Relaxed structures: P63mc ZnO(10-10) on P-3m1 MgI2(01-11)

4 cells of ZnO(10-10) on 2 of MgI2(01-11), with [2-423] along [1-213]; the film is strained by +0.9% and −5.0% in the plane and +2.3% along its normal. The learned potential PET-MAD placed the film on the substrate, for up to three pairs of terminations. DFT then relaxed up to 6 Å on each side of the interface, with the rest of the substrate held and the rest of the film rigid, and the same atoms of each slab alone.

The interface (24 I, 12 Mg, 64 O and 64 Zn atoms), relaxed in r2SCAN+rVV10:
164
Lattice="-2.0777 7.7549 0 -8.3107 0 0 0 0 53.76" pbc="T T F"
I -6.237 2.496 6.748
I -2.082 2.496 6.748
Mg -8.316 0.804 7.559
Mg -4.161 0.804 7.559
I -8.312 6.412 7.644
I -4.156 6.412 7.644
I -8.308 0.995 10.38
I -4.153 0.995 10.38
Mg -8.31 6.682 10.541
Mg -4.155 6.682 10.541
I -6.231 4.665 10.824
I -2.076 4.665 10.824
I -8.311 7.042 13.442
I -4.155 7.042 13.442
Mg -6.233 5.01 13.732
Mg -2.078 5.01 13.732
I -8.311 2.978 14.021
I -4.155 2.978 14.021
I -6.233 5.372 16.63
I -2.078 5.372 16.63
Mg -8.311 3.34 16.919
Mg -4.155 3.34 16.919
I -6.233 1.308 17.209
I -2.078 1.308 17.209
I -8.275 3.715 19.814
I -4.175 3.736 19.863
Mg -6.205 1.663 19.974
Mg -2.108 1.658 20.201
I -6.314 7.473 20.548
I -2.025 7.553 20.585
I -2.094 2.168 23.004
I -8.851 5.415 23.34
I -5.93 1.955 23.575
I -4.247 6.076 23.679
Mg -8.375 0.478 23.793
Mg -6.838 7.031 24.136
O -8.184 0.46 25.776
Zn -8.673 5.002 25.956
O -7.39 6.588 25.968
Zn -6.057 3.074 26.075
Zn -3.207 6.698 26.09
O -2.332 2.541 26.153
O -4.907 4.52 26.319
Zn -3.546 1.192 26.482
Zn -6.58 0.043 26.884
Zn -0.674 1.943 26.853
O -7.786 3.531 26.871
Zn -3.236 3.963 27.018
O -1.961 5.497 26.963
O -5.318 1.553 27.054
Zn -5.956 5.892 27.095
O -4.687 7.404 27.101
O -0.967 1.596 28.817
Zn -7.513 3.901 28.823
O -8.841 7.403 28.814
Zn -4.901 2.032 28.929
O -3.614 3.512 28.93
Zn -1.753 5.862 28.893
Zn -2.233 0.098 28.971
O -6.293 5.439 28.952
Zn -7.724 1.01 29.845
Zn -1.996 2.939 29.838
O -9.08 4.479 29.844
Zn -4.643 4.895 29.841
Zn -7.257 6.864 29.845
O -3.899 0.617 29.85
O -6.517 2.562 29.854
O -3.363 6.41 29.854
O -8.048 0.609 31.733
Zn -3.585 1.025 31.738
O -2.334 2.548 31.733
Zn -6.183 2.963 31.738
O -4.931 4.487 31.733
Zn -8.78 4.902 31.738
O -7.529 6.426 31.733
Zn -3.066 6.841 31.738
Zn -6.442 0.055 32.707
O -5.192 1.579 32.712
Zn -0.729 1.994 32.707
O -7.789 3.517 32.712
Zn -3.326 3.932 32.707
O -2.076 5.456 32.712
Zn -5.923 5.871 32.707
O -4.673 7.395 32.712
Zn -2.287 0.055 34.601
O -1.036 1.579 34.596
Zn -4.884 1.994 34.601
O -3.633 3.517 34.596
Zn -7.481 3.933 34.601
O -6.23 5.456 34.596
Zn -1.768 5.872 34.601
O -8.827 7.395 34.596
O -3.894 0.609 35.575
Zn -7.741 1.024 35.57
O -6.491 2.548 35.575
Zn -2.027 2.963 35.57
O -9.088 4.487 35.575
Zn -4.624 4.902 35.57
O -3.374 6.426 35.575
Zn -7.221 6.841 35.57
O -8.048 0.609 37.459
Zn -3.585 1.025 37.465
O -2.334 2.548 37.459
Zn -6.183 2.963 37.465
O -4.931 4.487 37.459
Zn -8.78 4.902 37.465
O -7.529 6.426 37.459
Zn -3.066 6.841 37.465
Zn -6.442 0.055 38.433
O -5.192 1.579 38.439
Zn -0.729 1.994 38.433
O -7.789 3.517 38.439
Zn -3.326 3.932 38.433
O -2.076 5.456 38.439
Zn -5.923 5.871 38.433
O -4.673 7.395 38.439
Zn -2.287 0.055 40.328
O -1.036 1.579 40.323
Zn -4.884 1.994 40.328
O -3.633 3.517 40.323
Zn -7.481 3.933 40.328
O -6.23 5.456 40.323
Zn -1.768 5.872 40.328
O -8.827 7.395 40.323
O -3.894 0.609 41.302
Zn -7.741 1.024 41.297
O -6.491 2.548 41.302
Zn -2.027 2.963 41.297
O -9.088 4.487 41.302
Zn -4.624 4.902 41.297
O -3.374 6.426 41.302
Zn -7.221 6.841 41.297
O -8.056 0.595 43.172
Zn -3.596 1.006 43.207
O -2.342 2.534 43.172
Zn -6.193 2.945 43.207
O -4.94 4.473 43.172
Zn -8.79 4.883 43.207
O -7.537 6.411 43.172
Zn -3.077 6.822 43.207
Zn -6.436 0.058 44.1
Zn -0.722 1.997 44.1
Zn -3.319 3.936 44.1
Zn -5.916 5.874 44.1
O -5.192 1.575 44.174
O -7.79 3.514 44.174
O -2.076 5.452 44.174
O -4.673 7.391 44.174
O -1.046 1.565 46.01
O -3.643 3.503 46.01
O -6.24 5.442 46.01
O -8.837 7.381 46.01
Zn -2.29 0.057 46.137
Zn -4.887 1.995 46.137
Zn -7.484 3.934 46.137
Zn -1.77 5.873 46.137
Zn -7.639 1.166 46.705
Zn -1.926 3.105 46.705
Zn -4.523 5.044 46.705
Zn -7.12 6.982 46.705
O -3.879 0.629 47.014
O -6.476 2.568 47.014
O -9.073 4.507 47.014
O -3.36 6.446 47.014

The strained slab of P63mc ZnO(10-10) alone (64 O and 64 Zn atoms), relaxed in r2SCAN+rVV10:
128
Lattice="-2.0777 7.7549 0 -8.3107 0 0 0 0 34.56" pbc="T T F"
O -8.045 0.624 6.783
O -2.332 2.562 6.784
O -4.929 4.501 6.783
O -7.526 6.438 6.784
Zn -3.489 1.155 7.093
Zn -6.087 3.094 7.092
Zn -8.684 5.032 7.092
Zn -2.969 6.972 7.093
Zn -6.457 0.048 7.663
Zn -0.743 1.987 7.664
Zn -3.341 3.926 7.663
Zn -5.937 5.864 7.663
O -5.209 1.553 7.788
O -7.805 3.493 7.788
O -2.091 5.43 7.788
O -4.688 7.37 7.787
O -1.045 1.559 9.624
O -3.642 3.497 9.623
O -6.239 5.437 9.623
O -8.836 7.375 9.623
Zn -2.289 0.042 9.697
Zn -4.886 1.98 9.697
Zn -7.482 3.92 9.698
Zn -1.77 5.858 9.698
O -3.909 0.58 10.625
Zn -7.76 0.988 10.592
O -6.506 2.518 10.625
Zn -2.046 2.927 10.592
O -9.103 4.457 10.625
Zn -4.643 4.866 10.592
O -3.39 6.397 10.625
Zn -7.241 6.805 10.592
O -8.058 0.588 12.495
Zn -3.595 1.003 12.5
O -2.344 2.526 12.495
Zn -6.192 2.942 12.5
O -4.941 4.465 12.495
Zn -8.79 4.88 12.5
O -7.538 6.404 12.495
Zn -3.076 6.819 12.5
Zn -6.452 0.033 13.469
O -5.202 1.557 13.474
Zn -0.739 1.972 13.469
O -7.799 3.496 13.474
Zn -3.336 3.911 13.469
O -2.086 5.434 13.474
Zn -5.933 5.849 13.469
O -4.683 7.373 13.474
Zn -2.297 0.034 15.364
O -1.046 1.557 15.359
Zn -4.894 1.972 15.364
O -3.643 3.496 15.359
Zn -7.491 3.911 15.364
O -6.24 5.434 15.359
Zn -1.777 5.85 15.364
O -8.837 7.373 15.359
O -3.904 0.588 16.338
Zn -7.751 1.003 16.332
O -6.501 2.526 16.338
Zn -2.037 2.941 16.332
O -9.098 4.465 16.338
Zn -4.634 4.88 16.332
O -3.384 6.404 16.338
Zn -7.231 6.819 16.332
O -8.058 0.588 18.222
Zn -3.595 1.003 18.227
O -2.344 2.526 18.222
Zn -6.192 2.942 18.227
O -4.941 4.465 18.222
Zn -8.79 4.88 18.227
O -7.538 6.404 18.222
Zn -3.076 6.819 18.227
Zn -6.452 0.033 19.196
O -5.202 1.557 19.201
Zn -0.739 1.972 19.196
O -7.799 3.496 19.201
Zn -3.336 3.911 19.196
O -2.086 5.434 19.201
Zn -5.933 5.849 19.196
O -4.683 7.373 19.201
Zn -2.297 0.034 21.09
O -1.046 1.557 21.085
Zn -4.894 1.972 21.09
O -3.643 3.496 21.085
Zn -7.491 3.911 21.09
O -6.24 5.434 21.085
Zn -1.777 5.85 21.09
O -8.837 7.373 21.085
O -3.904 0.588 22.064
Zn -7.751 1.003 22.059
O -6.501 2.526 22.064
Zn -2.037 2.941 22.059
O -9.098 4.465 22.064
Zn -4.634 4.88 22.059
O -3.384 6.404 22.064
Zn -7.231 6.819 22.059
O -8.066 0.573 23.935
O -2.352 2.512 23.935
O -4.949 4.451 23.935
O -7.546 6.39 23.935
Zn -3.606 0.984 23.969
Zn -6.203 2.923 23.969
Zn -8.8 4.862 23.969
Zn -3.087 6.8 23.969
Zn -6.446 0.036 24.863
O -5.202 1.553 24.936
Zn -0.732 1.975 24.863
O -7.799 3.492 24.936
Zn -3.329 3.914 24.863
O -2.086 5.431 24.936
Zn -5.926 5.852 24.863
O -4.683 7.369 24.936
O -1.056 1.543 26.772
O -3.653 3.481 26.772
O -6.25 5.42 26.772
O -8.847 7.359 26.772
Zn -2.3 0.035 26.899
Zn -4.897 1.973 26.899
Zn -7.494 3.912 26.899
Zn -1.78 5.851 26.899
Zn -7.649 1.144 27.467
Zn -1.936 3.083 27.467
Zn -4.533 5.022 27.467
Zn -7.13 6.961 27.467
O -3.889 0.608 27.777
O -6.486 2.546 27.777
O -9.083 4.485 27.777
O -3.37 6.424 27.777
